Relaxed structures from a DFT study of a 4-layer stack of WSe2 in AbA CaC BcB CbC stacking; sites lettered from the bottom, anions in capitals

They can include metastable forms, forms that only their symmetry keeps from distorting, and reference structures, such as a clean host or a free molecule. Many lattices were held, and may come from another functional.

A free-standing sheet (8 Se and 4 W atoms), relaxed in r2SCAN+rVV10:
12
Lattice="2.8606 -1.6516 0 2.8606 1.6516 0 0 0 37" pbc="T T F"
Se 0 0 6.922
W 1.907 0 8.589
Se 0 0 10.257
Se 3.814 0 13.533
W 0 0 15.201
Se 3.814 0 16.868
Se 1.907 0 20.139
W 3.814 0 21.807
Se 1.907 0 23.474
Se 3.814 0 26.736
W 1.907 0 28.404
Se 3.814 0 30.071

A free-standing sheet (8 Se and 4 W atoms), relaxed in rev-vdW-DF2:
12
Lattice="2.857 -1.6495 0 2.857 1.6495 0 0 0 38" pbc="T T F"
Se 0 0 7.475
W 1.905 0 9.162
Se 0 0 10.849
Se 3.809 0 14.033
W 0 0 15.722
Se 3.809 0 17.409
Se 1.905 0 20.594
W 3.809 0 22.282
Se 1.905 0 23.971
Se 3.809 0 27.147
W 1.905 0 28.836
Se 3.809 0 30.522

A free-standing sheet (8 Se and 4 W atoms), relaxed in optB86b-vdW:
12
Lattice="2.855 -1.6483 0 2.855 1.6483 0 0 0 38" pbc="T T F"
Se 0 0 7.451
W 1.903 0 9.138
Se 0 0 10.826
Se 3.807 0 14.025
W 0 0 15.715
Se 3.807 0 17.402
Se 1.903 0 20.601
W 3.807 0 22.29
Se 1.903 0 23.979
Se 3.807 0 27.169
W 1.903 0 28.858
Se 3.807 0 30.545

A free-standing sheet (8 Se and 4 W atoms), relaxed in LDA:
12
Lattice="2.8167 -1.6262 0 2.8167 1.6262 0 0 0 37" pbc="T T F"
Se 0 0 7.189
W 1.878 0 8.86
Se 0 0 10.532
Se 3.756 0 13.613
W 0 0 15.287
Se 3.756 0 16.959
Se 1.878 0 20.048
W 3.756 0 21.721
Se 1.878 0 23.394
Se 3.756 0 26.46
W 1.878 0 28.134
Se 3.756 0 29.804
